Relaxed surfaces of ReTa7IrNb7O40 (Cm)

Miller indices refer to the conventional cell with roughly a = 14.3 Å, b = 11.4 Å, c = 12.2 Å, beta = 90.6°. A slab's termination, or an adsorbate's site, needn't be the most stable one. Unless it was free, the lattice is the bulk crystal's, which may come from another functional.

A (001) slab (1 Ir, 7 Nb, 40 O, 1 Re and 7 Ta atoms), relaxed in r2SCAN with the first 24 atoms held:
56
Lattice="9.1434 0 0 2.0184 8.9179 0 0 0 28.4489" pbc="T T F"
Nb 8.093 2.798 11.843
Nb 4.515 7.275 11.843
O 9.341 7.463 12.147
O 3.743 2.99 12.158
O 8.254 4.688 12.574
O 6.394 7.015 12.574
O 2.651 0.206 12.673
O 0.786 2.54 12.673
Ta 8.071 6.449 13.04
Ta 2.473 1.976 13.128
O 7.301 2.221 13.523
O 3.778 6.63 13.523
O 2.76 2.205 14.898
O 8.268 6.606 14.873
Ta 7.015 1.93 15.363
Ta 3.431 6.415 15.363
O 7.136 0.154 15.773
O 5.367 2.516 15.795
O 3.638 4.679 15.795
O 1.726 6.926 15.773
O 8.245 2.885 16.381
O 4.634 7.405 16.381
Ir 3.577 2.858 16.552
Nb 8.995 7.187 16.617
O 9.927 4.246 7.6
O 6.333 8.745 7.6
Ta 4.699 0.125 9.25
Ta 1.159 4.555 9.25
O 4.62 2 9.594
O 2.97 4.064 9.594
O 10.18 6.436 9.593
O 8.525 8.509 9.593
O 9.099 3.565 10.338
O 5.486 8.088 10.338
Nb 4.548 3.634 10.608
Nb 10.127 8.091 10.563
O 8.218 1.041 11.087
O 6.407 3.328 11.095
O 4.66 5.514 11.095
O 2.829 7.785 11.087
O 3.583 1.014 17.266
O 1.78 3.271 17.266
O 9.127 5.464 17.474
O 7.344 7.696 17.474
Nb 9.252 3.548 17.801
Nb 5.502 8.241 17.801
O 10.097 8.067 18.046
O 4.495 3.591 18.197
O 7.27 3.988 18.826
O 5.495 6.21 18.826
O 9.16 2.018 18.978
O 3.99 8.489 18.978
Ta 0.122 0.098 19.184
Re 5.636 4.503 19.157
O 5.293 4.229 20.791
O 10.824 8.648 20.801

A (010) slab (2 Ir, 14 Nb, 80 O, 2 Re and 14 Ta atoms), relaxed in r2SCAN with the first 72 atoms held:
112
Lattice="12.2535 0 0 0.17 14.2858 0 0 0 29.2921" pbc="T T F"
O 9.715 0.136 11.792
Nb 11.705 1.139 11.792
O 7.075 1.241 11.792
O 1.028 2.195 11.792
Ir 5.424 2.355 11.792
O 3.782 3.42 11.792
Ta 2.016 3.809 11.792
Ta 8.119 6.902 11.792
O 9.93 7.325 11.792
Nb 11.684 8.234 11.792
O 7.139 8.468 11.792
O 1.101 9.316 11.792
Nb 5.576 9.705 11.792
O 3.843 10.656 11.792
Ta 2.013 10.93 11.792
Re 8.181 14.062 11.792
O 10.776 2.342 13.138
O 4.652 1.179 13.177
O 6.163 3.499 13.21
O 12.328 7.144 13.22
O 4.717 8.414 13.166
O 10.94 9.555 13.157
O 6.262 10.749 13.216
O 7.794 13.14 13.193
O 12.349 14.264 13.205
O 1.573 4.78 13.286
O 7.706 5.916 13.282
O 1.559 11.892 13.282
Nb 6.782 4.544 14.492
Ta 10.397 3.351 14.633
O 11.366 4.923 14.579
O 5.294 5.836 14.607
Nb 0.758 6.064 14.634
Ta 4.295 7.405 14.629
O 8.676 10.871 14.605
O 2.535 14.165 14.614
Ta 4.21 0.262 14.663
O 8.591 3.728 14.687
O 2.45 7.022 14.678
Ta 10.482 10.494 14.659
O 11.451 12.066 14.713
O 5.379 12.979 14.685
Nb 0.843 13.206 14.658
Nb 6.867 11.686 14.8
O 1.474 4.749 16.01
O 1.658 11.922 16.006
O 7.791 13.059 16.01
O 12.243 0.001 16.072
O 4.632 1.271 16.126
O 10.855 2.412 16.135
O 6.177 3.606 16.076
O 7.709 5.997 16.099
O 12.264 7.121 16.087
O 4.737 8.322 16.115
O 6.248 10.642 16.082
O 10.861 9.485 16.154
O 9.845 0.182 17.5
Nb 11.599 1.091 17.5
O 7.054 1.325 17.5
O 1.016 2.173 17.5
Nb 5.491 2.562 17.5
O 3.758 3.514 17.5
Ta 1.928 3.787 17.5
Re 8.096 6.919 17.5
O 9.8 7.279 17.5
Nb 11.79 8.282 17.5
O 7.16 8.384 17.5
O 1.113 9.338 17.5
Ir 5.509 9.498 17.5
O 3.867 10.563 17.5
Ta 2.101 10.952 17.5
Ta 8.204 14.045 17.5
O 4.771 8.319 7.453
O 10.877 2.269 7.57
O 11.78 5.035 8.317
O 2.35 6.71 8.328
O 8.541 3.928 8.424
O 5.578 5.595 8.367
Ta 4.339 7.157 8.643
Ta 10.481 3.503 8.694
Nb 0.802 6.106 9.12
Nb 6.945 4.599 9.174
O 12.146 7.43 10.072
O 11.904 0.248 10.346
O 6.195 3.439 10.299
O 1.556 4.939 10.334
O 7.743 5.898 10.26
O 4.656 7.9 10.253
O 10.833 2.855 10.351
O 6.204 10.447 10.372
O 1.526 11.785 10.355
O 7.81 13.168 10.409
O 6.119 3.304 18.92
O 1.441 4.642 18.937
O 7.725 6.025 18.883
O 11.989 7.391 18.946
O 10.918 9.998 18.941
O 4.571 0.757 19.039
O 6.28 10.582 18.993
O 1.641 12.082 18.958
O 7.828 13.041 19.032
O 12.061 0.287 19.22
Nb 7.03 11.742 20.118
Nb 0.887 13.249 20.172
Ta 4.254 0.014 20.65
Ta 10.566 10.646 20.598
O 8.626 11.071 20.868
O 5.663 12.738 20.925
O 11.865 12.178 20.975
O 2.435 13.853 20.964
O 10.962 9.412 21.722
O 4.686 1.176 21.839

A (110) slab (2 Ir, 14 Nb, 80 O, 2 Re and 14 Ta atoms), relaxed in r2SCAN with the first 66 atoms held:
112
Lattice="9.1434 0 0 -0.1139 12.253 0 0 0 34.2917" pbc="T T F"
Ta 2.132 7.969 11.729
Ta 6.658 10.289 11.726
O 4.783 1.447 11.887
O 0.125 4.548 11.858
O 5.694 6.046 12.746
O 1.013 12.168 12.693
O 1.976 7.554 13.508
O 6.509 10.667 13.524
Ta 0.003 4.125 13.631
Ta 4.605 1.889 13.66
O 0.289 2.283 13.908
O 4.892 3.658 13.902
O 2.919 1.43 14.22
O 7.499 4.552 14.219
Nb 1.082 0.599 14.472
O 1.234 5.136 14.593
Ir 5.709 5.307 14.567
O 5.875 0.912 14.667
O 8.385 12.088 14.947
O 3.924 6.03 14.961
O 1.908 11.214 15.141
Nb 2.302 6.634 15.31
O 6.564 6.966 15.262
Nb 6.6 11.597 15.326
O 4.829 10.651 15.626
O 0.154 7.54 15.658
O 2.8 8.447 15.971
O 7.403 9.614 15.952
Re 7.7 7.913 16.177
Ta 3.112 10.256 16.164
O 1.243 1.315 16.368
O 5.771 4.536 16.383
O 2.051 6.027 17.133
O 6.621 12.071 17.154
O 7.549 7.524 17.847
O 2.904 10.712 17.924
Ta 1.06 1.768 18.132
Ta 5.563 4.092 18.116
O 5.91 2.25 18.317
O 1.257 3.599 18.303
O 3.858 4.498 18.629
O 8.527 1.298 18.695
Nb 6.648 0.565 18.95
Nb 1.984 5.34 18.897
O 2.33 0.868 19.139
O 6.766 5.102 19.112
O 0.274 6.01 19.357
O 4.813 12.118 19.38
O 2.936 6.912 19.669
O 7.406 11.18 19.704
Nb 3.077 11.458 19.815
Nb 7.69 6.599 20.009
O 5.854 7.505 20.098
O 1.2 10.696 20.057
O 8.432 8.414 20.366
O 3.803 9.711 20.382
Ta 4.15 7.903 20.646
Ta 8.676 10.223 20.644
O 6.801 1.381 20.804
O 2.143 4.482 20.775
O 3.031 12.102 21.611
O 7.712 5.98 21.663
O 3.994 7.488 22.425
O 8.527 10.601 22.441
Ta 2.022 4.059 22.548
Ta 6.623 1.823 22.577
O 8.426 1.519 7.308
O 3.716 4.49 7.383
O 9.034 6.147 8.235
Ta 8.087 1.739 8.975
Ta 3.526 4.182 9.065
O 6.281 1.051 9.314
O 3.88 2.277 9.417
O 8.279 3.543 9.389
O 1.782 4.521 9.564
Nb -0.025 5.361 9.739
O 0.256 0.654 9.937
O 4.712 5.311 10.049
Nb 4.598 0.719 10.133
O 2.768 12.06 10.21
O 7.339 6.133 10.436
O 0.997 6.924 10.784
O 5.363 11.273 10.852
Nb 1.033 11.558 10.938
Nb 5.694 6.616 11.059
O 8.344 10.731 11.085
O 3.844 7.642 11.183
O 1.691 9.78 11.293
O 6.354 8.531 11.373
O 6.866 3.614 22.866
O 2.411 2.292 22.98
O 0.341 4.452 23.124
O 4.94 1.397 23.196
Nb 3.095 0.45 23.337
Ir 7.708 5.263 23.427
O 7.846 0.883 23.619
O 3.192 5.115 23.603
O 5.903 6.005 23.884
O 1.329 12.129 23.865
Nb 4.268 6.692 24.1
O 8.642 6.923 24.123
O 3.93 11.374 24.365
Nb 8.566 11.55 24.41
O 6.87 10.515 24.65
O 0.451 9.521 24.804
O 2.241 7.279 24.877
O 4.702 8.285 25.036
Re 0.594 7.828 25.144
Ta 5.138 10.183 25.261
O 8.794 11.986 26.044
O 0.184 7.532 26.756
O 5.078 10.539 26.943

A (11-1) slab (2 Ir, 14 Nb, 80 O, 2 Re and 14 Ta atoms), relaxed in r2SCAN with the first 46 atoms held:
112
Lattice="9.1434 0 0 1.9044 15.101 0 0 0 29.3456" pbc="T T F"
O 7.436 0.006 12.09
Nb 4.515 14.751 12.115
O 9.925 9.464 12.293
O 10.029 12.446 12.531
O 4.545 7.851 12.595
O 7.28 8.548 12.576
Nb 9.427 7.611 12.83
Re 5.681 9.155 12.775
O 1.906 6.917 12.905
O 2.795 14.44 12.876
Ta 7.128 4.594 12.957
Ir 3.691 6.101 13.014
O 2.765 1.404 13.13
O 8.359 5.978 13.136
O 5.481 5.287 13.179
O 2.874 4.378 13.451
Nb 10.202 14.165 13.617
O 5.388 13.875 13.692
Ta 2.587 2.807 14.3
O 7.414 3.272 14.268
O 8.325 13.692 14.262
O 5.531 9.827 14.352
O 8.252 0.643 14.686
O 9.176 8.197 14.66
O 3.752 6.551 14.935
O 0.9 2.768 15.024
Ta 6.658 13.657 15.015
O 1.785 13.089 15.107
Nb 8.207 2.245 15.718
O 3.857 2.614 15.69
O 6.414 12.033 15.859
O 10.061 10.409 16.183
O 3.836 11.141 16.179
O 6.509 15.023 16.243
Ta 2.132 11.786 16.387
Nb 9.109 8.685 16.489
O 7.399 9.497 16.464
O 6.48 1.91 16.552
Ta 3.545 7.216 16.596
Nb 5.672 10.358 16.643
O 8.368 3.943 16.824
O 1.84 7.847 16.77
O 4.748 8.62 16.803
O 8.382 6.929 17.037
Nb 4.696 1.737 17.148
O 9.147 1.319 17.225
O 5.586 8.611 6.489
O 8.301 11.957 7.13
O 1.912 1.24 7.805
Ta 5.796 8.272 8.156
O 7.766 7.897 8.388
O 4.626 6.787 8.543
O 3.597 12.184 8.478
O 1.785 6.34 8.809
Nb 8.134 12.243 8.799
O 8.165 5.15 9
O 8.774 2.565 9.099
O 5.443 4.3 9.06
Ta 9.078 6.726 9.118
O 5.109 9.731 9.107
Ta 1.51 2.082 9.246
O 2.628 3.68 9.215
Nb 3.529 5.387 9.308
O 6.387 12.075 9.326
Nb 7.07 3.522 9.444
O 8.571 14.044 9.385
Nb 4.513 11.59 9.773
O 6.261 1.813 9.851
O 9.279 11.092 9.884
Ta 6.218 0.168 10.713
O 1.932 0.9 10.683
O 9.064 7.192 10.861
O 2.946 10.877 10.887
O 3.631 5.679 11.047
O 4.497 13.218 11.047
O 7.311 3.841 11.279
Ta 10.352 11.019 11.413
O 6.479 15.076 11.432
O 5.473 10.448 11.674
O 3.84 5.579 17.66
O 2.853 1.48 17.952
Ta 8.164 5.362 17.966
O 1.961 12.503 18.02
O 5.826 10.697 18.396
O 4.967 3.123 18.453
O 9.315 9.058 18.493
Ta 1.202 1.038 18.604
O 3.372 8.014 18.727
O 5.27 0.287 18.753
O 6.511 5.336 18.83
Nb 4.601 4.88 19.159
O 3.224 14.462 19.238
O 9.465 5.212 19.303
O 9.438 14.01 19.735
O 6.972 12.626 19.858
Re 7.746 14.205 19.94
O 0.718 2.229 20.007
O 3.118 4.052 20.105
O 4.22 11.801 20.118
Nb 2.618 12.687 20.09
Ta 9.513 9.605 20.219
O 10.386 11.187 20.22
Ir 5.967 10.869 20.278
Nb 1.287 3.989 20.483
O 4.39 6.279 20.515
Ta 3.595 8.041 20.457
O 7.759 9.931 20.722
O 4.906 9.288 20.797
O 1.761 8.444 21.021
O 7.479 14.85 21.483
O 2.372 13.331 21.661
O 0.972 4.338 22.118
